Relaxed crystal structures

CdZn3O4 (P-43m), relaxed in r2SCAN:
{"group": "P-43m", "cell": {"a": 4.683}, "sites": [["Cd", "1a", 0, 0, 0], ["Zn", "3c", 0, 0.5, 0.5], ["O", "4e", 0.2672, 0.2672, 0.2672]]}

MgZn3S4 (P3m1), relaxed in r2SCAN:
{"group": "P3m1", "cell": {"a": 3.852, "c": 12.639}, "sites": [["Mg", "1a", 0, 0, 0], ["Zn", "1a", 0, 0, 0.5003], ["Zn", "1b", "1/3", "2/3", 0.2554], ["Zn", "1b", "1/3", "2/3", 0.7456], ["S", "1a", 0, 0, 0.1941], ["S", "1a", 0, 0, 0.6854], ["S", "1b", "1/3", "2/3", 0.4402], ["S", "1b", "1/3", "2/3", 0.9302]]}

CdZn3S4 (P3m1), relaxed in r2SCAN:
{"group": "P3m1", "cell": {"a": 3.878, "c": 12.853}, "sites": [["Cd", "1a", 0, 0, 0], ["Zn", "1a", 0, 0, 0.4958], ["Zn", "1b", "1/3", "2/3", 0.2553], ["Zn", "1b", "1/3", "2/3", 0.7357], ["S", "1a", 0, 0, 0.1965], ["S", "1a", 0, 0, 0.6775], ["S", "1b", "1/3", "2/3", 0.437], ["S", "1b", "1/3", "2/3", 0.9166]]}

MgZn3O4 (P3m1), relaxed in r2SCAN:
{"group": "P3m1", "cell": {"a": 3.249, "c": 10.355}, "sites": [["Mg", "1a", 0, 0, 0], ["Zn", "1a", 0, 0, 0.5026], ["Zn", "1b", "1/3", "2/3", 0.2519], ["Zn", "1b", "1/3", "2/3", 0.7539], ["O", "1a", 0, 0, 0.1909], ["O", "1a", 0, 0, 0.6945], ["O", "1b", "1/3", "2/3", 0.4435], ["O", "1b", "1/3", "2/3", 0.9452]]}

MgZn3O4 (R3m), relaxed in r2SCAN:
{"group": "R3m", "cell": {"a": 3.226, "c": 31.502}, "sites": [["Mg", "3a", 0, 0, 0], ["Zn", "3a", 0, 0, 0.2511], ["Zn", "3a", 0, 0, 0.5007], ["Zn", "3a", 0, 0, 0.7506], ["O", "3a", 0, 0, 0.0625], ["O", "3a", 0, 0, 0.3138], ["O", "3a", 0, 0, 0.5634], ["O", "3a", 0, 0, 0.8132]]}
